Relaxed surfaces of NTi8Ga4 (Pmmm)

Miller indices refer to the conventional cell with roughly a = 4.0 Å, b = 4.1 Å, c = 12.1 Å. A slab's termination, or an adsorbate's site, needn't be the most stable one. Unless it was free, the lattice is the bulk crystal's, which may come from another functional.

A (001) slab (4 Ga, 1 N and 8 Ti atoms, net moment 4.8 μB), relaxed in r2SCAN with the first 4 atoms held:
13
Lattice="3.9185 0 0 0 4.0243 0 0 0 25.3332" pbc="T T F"
Ga 0 2.012 11.526
Ti 1.959 0 11.706
Ti 1.959 2.012 13.688
Ga 0 0 13.806
Ti 1.959 0 7.407
Ga 0 2.012 7.582
Ti 0 0 9.405
Ti 1.959 2.012 9.624
Ti 1.959 0 15.788
N 1.959 2.012 15.817
Ti 0 2.012 15.864
Ga 0 0 17.842
Ti 1.959 2.012 17.91
